Relaxed point defects in Hf2Ta4C5 (C2/c)

Each is one defect in a periodic cell, named by the atoms that it adds and removes. Nearby atoms may have rearranged, and its site needn't be the most stable one. Unless it was free, the lattice is the bulk crystal's, which may come from another functional.

Cu in place of one Hf atom (C30CuHf11Ta24), relaxed in r2SCAN:
66
Lattice="-1.9149 0 10.4093 -10.1403 -4.8211 10.4769 20.2807 0 -20.9538" pbc="T T T"
Ta 14.356 -2.52 -14.436
Hf 16.972 -0.795 -14.402
Ta 12.341 -2.541 -11.796
Hf 15.226 -0.795 -11.835
C 11.487 -4.004 -10.487
C 11.547 -0.814 -10.502
Ta 13.414 -0.91 -9.318
Ta 10.676 -2.219 -9.212
C 12.4 -2.356 -7.905
C 9.661 -0.849 -7.885
C 15.143 -0.834 -7.925
Ta 8.621 -2.3 -6.536
Ta 11.378 -0.899 -6.512
C 7.805 -3.996 -5.264
C 10.539 -2.411 -5.292
C 7.792 -0.81 -5.265
C 13.273 -0.816 -5.307
Ta 9.689 -3.918 -4.079
Ta 4.212 -3.914 -4.034
Ta 6.963 -2.521 -3.963
Hf 9.574 -0.788 -3.956
Hf 4.094 -0.792 -3.922
C 8.687 -2.45 -2.668
C 5.96 -3.99 -2.646
C 3.21 -2.464 -2.629
Hf 2.333 -0.791 -1.357
Hf 7.827 -0.764 -1.354
Ta 7.698 -3.9 -1.254
Ta 4.944 -2.519 -1.324
Ta 2.195 -3.914 -1.177
C 4.127 -0.809 -0.053
C 4.101 -4.002 -0.029
C 1.365 -2.415 -0.013
C 6.862 -2.39 -0.046
Ta 6.03 -0.851 1.143
Ta 3.279 -2.29 1.237
Ta 0.513 -0.955 1.189
Hf 5.886 -4.025 1.278
Cu 1.155 -4.062 1.701
C 4.999 -2.356 2.555
C -0.483 -2.341 2.599
C 2.25 -0.832 2.572
Hf -1.343 -4.019 3.825
Hf 4.095 -4.028 3.834
Ta 1.225 -2.29 3.883
Ta -1.505 -0.881 4.033
Ta 3.997 -0.9 3.957
C 0.419 -4.003 5.175
C -2.333 -2.412 5.216
C 3.141 -2.41 5.163
C 0.386 -0.811 5.189
Ta -3.187 -3.917 6.418
Ta -0.432 -2.531 6.467
C -6.938 -3.991 7.833
C -1.439 -3.981 7.812
C -4.181 -2.458 7.824
Ta -5.213 -3.92 9.205
Ta -2.464 -2.562 9.185
C -3.35 -4 10.397
C -6.035 -2.418 10.424
C -3.269 -0.824 10.422
Ta -4.096 -2.331 11.711
Hf -7.003 -4.029 11.759
Hf -8.765 -4.024 14.331
Ta -6.149 -2.297 14.358
C -6.982 -4 15.635

Cu in place of one Ta atom (C30CuHf12Ta23), relaxed in r2SCAN:
66
Lattice="-1.9149 0 10.4093 -10.1403 -4.8211 10.4769 20.2807 0 -20.9538" pbc="T T T"
Ta 14.368 -2.523 -14.433
Hf 16.99 -0.789 -14.397
Hf 15.222 -0.8 -11.831
Ta 12.31 -2.55 -11.72
C 14.236 -2.418 -10.507
C 11.579 -0.794 -10.546
Ta 13.371 -0.926 -9.301
Cu 10.711 -2.175 -9.091
C 12.439 -2.37 -7.877
C 15.142 -0.831 -7.924
C 9.624 -0.827 -7.84
Ta 8.653 -2.267 -6.549
Ta 11.403 -0.889 -6.487
C 7.824 -4.001 -5.255
C 10.55 -2.407 -5.295
C 13.291 -0.815 -5.305
C 7.792 -0.821 -5.25
Ta 9.712 -3.909 -4.078
Ta 4.219 -3.922 -4.026
Ta 6.974 -2.526 -3.978
Hf 4.107 -0.79 -3.924
Hf 9.587 -0.793 -3.947
C 8.699 -2.464 -2.665
C 5.96 -3.996 -2.645
C 3.217 -2.455 -2.647
Hf 2.353 -0.817 -1.37
Ta 7.695 -3.915 -1.253
Ta 4.935 -2.532 -1.349
Hf 7.844 -0.822 -1.347
Ta 2.222 -3.903 -1.235
C 6.808 -2.425 -0.087
C 4.092 -4.008 -0.038
C 1.372 -2.424 -0.013
C 4.131 -0.824 -0.045
Ta 6.024 -0.93 1.133
Ta 3.278 -2.298 1.237
Ta 0.53 -0.91 1.169
Hf 0.414 -4.081 1.33
Hf 5.901 -4.021 1.261
C -0.473 -2.375 2.599
C 5.013 -2.364 2.554
C 2.248 -0.827 2.571
Hf 4.123 -4.027 3.832
Hf -1.38 -3.999 3.904
Ta 1.253 -2.295 3.893
Ta -1.463 -0.867 4.006
Ta 3.992 -0.9 3.955
C -5.059 -4 5.229
C 0.422 -4.002 5.185
C -2.327 -2.402 5.221
C 3.155 -2.406 5.165
C 0.405 -0.811 5.189
Ta -3.173 -3.91 6.449
Ta -0.433 -2.519 6.47
C -6.914 -3.982 7.849
C -1.437 -4 7.815
C -4.183 -2.465 7.837
Ta -2.448 -2.544 9.149
Ta -5.188 -3.922 9.24
C -8.789 -4.066 10.438
C -3.298 -4.02 10.435
C -3.27 -0.824 10.421
Ta -4.118 -2.295 11.714
Hf -7.025 -4.021 11.763
Hf -8.757 -3.996 14.313
Ta -6.112 -2.287 14.382

Cu in place of one C atom (C29CuHf12Ta24), relaxed in r2SCAN:
66
Lattice="-1.9149 0 10.4093 -10.1403 -4.8211 10.4769 20.2807 0 -20.9538" pbc="T T T"
Ta 14.372 -2.518 -14.443
Hf 16.988 -0.792 -14.412
Ta 12.433 -2.392 -11.876
Hf 15.207 -0.804 -11.848
C 11.529 -0.806 -10.485
Cu 11.438 -4.018 -10.417
Ta 13.407 -0.903 -9.304
Ta 10.642 -2.184 -9.115
C 12.415 -2.345 -7.885
C 9.651 -0.798 -7.854
C 15.153 -0.822 -7.923
Ta 8.656 -2.305 -6.549
Ta 11.408 -0.887 -6.469
C 7.827 -4.001 -5.275
C 10.554 -2.411 -5.288
C 7.794 -0.818 -5.254
C 13.28 -0.81 -5.301
Ta 9.703 -3.917 -4.067
Ta 4.213 -3.917 -4.042
Ta 6.97 -2.514 -4.001
Hf 9.586 -0.788 -3.955
Hf 4.115 -0.784 -3.925
C 5.933 -3.978 -2.673
C 8.696 -2.448 -2.686
C 3.232 -2.47 -2.639
Ta 7.595 -3.907 -1.372
Hf 2.374 -0.86 -1.398
Hf 7.825 -0.8 -1.382
Ta 4.947 -2.516 -1.311
Ta 2.227 -3.94 -1.237
C 6.847 -2.403 -0.066
C 4.108 -3.997 -0.022
C 1.376 -2.437 -0.011
C 4.134 -0.83 -0.045
Ta 3.275 -2.305 1.248
Ta 5.998 -0.896 1.158
Hf 0.408 -4.032 1.318
Hf 5.925 -4.026 1.27
Ta 0.488 -1.049 1.297
C -0.498 -2.401 2.631
C 5.009 -2.377 2.555
C 2.275 -0.854 2.592
Hf 4.124 -4.03 3.828
Hf -1.387 -4.033 3.891
Ta 1.254 -2.31 3.927
Ta -1.483 -0.902 4.014
Ta 4.009 -0.909 3.965
C -5.063 -4.001 5.233
C 0.417 -3.998 5.191
C -2.332 -2.41 5.221
C 3.153 -2.413 5.168
C 0.405 -0.818 5.195
Ta -3.18 -3.918 6.428
Ta -0.436 -2.517 6.482
C -6.918 -3.986 7.845
C -1.444 -3.987 7.802
C -4.176 -2.459 7.825
Ta -2.445 -2.528 9.136
Ta -5.19 -3.919 9.228
C -3.297 -4.005 10.413
C -6.025 -2.41 10.44
C -3.271 -0.829 10.412
Ta -4.141 -2.304 11.709
Hf -6.83 -4.031 11.869
Hf -8.769 -4.031 14.312
Ta -6.144 -2.289 14.374
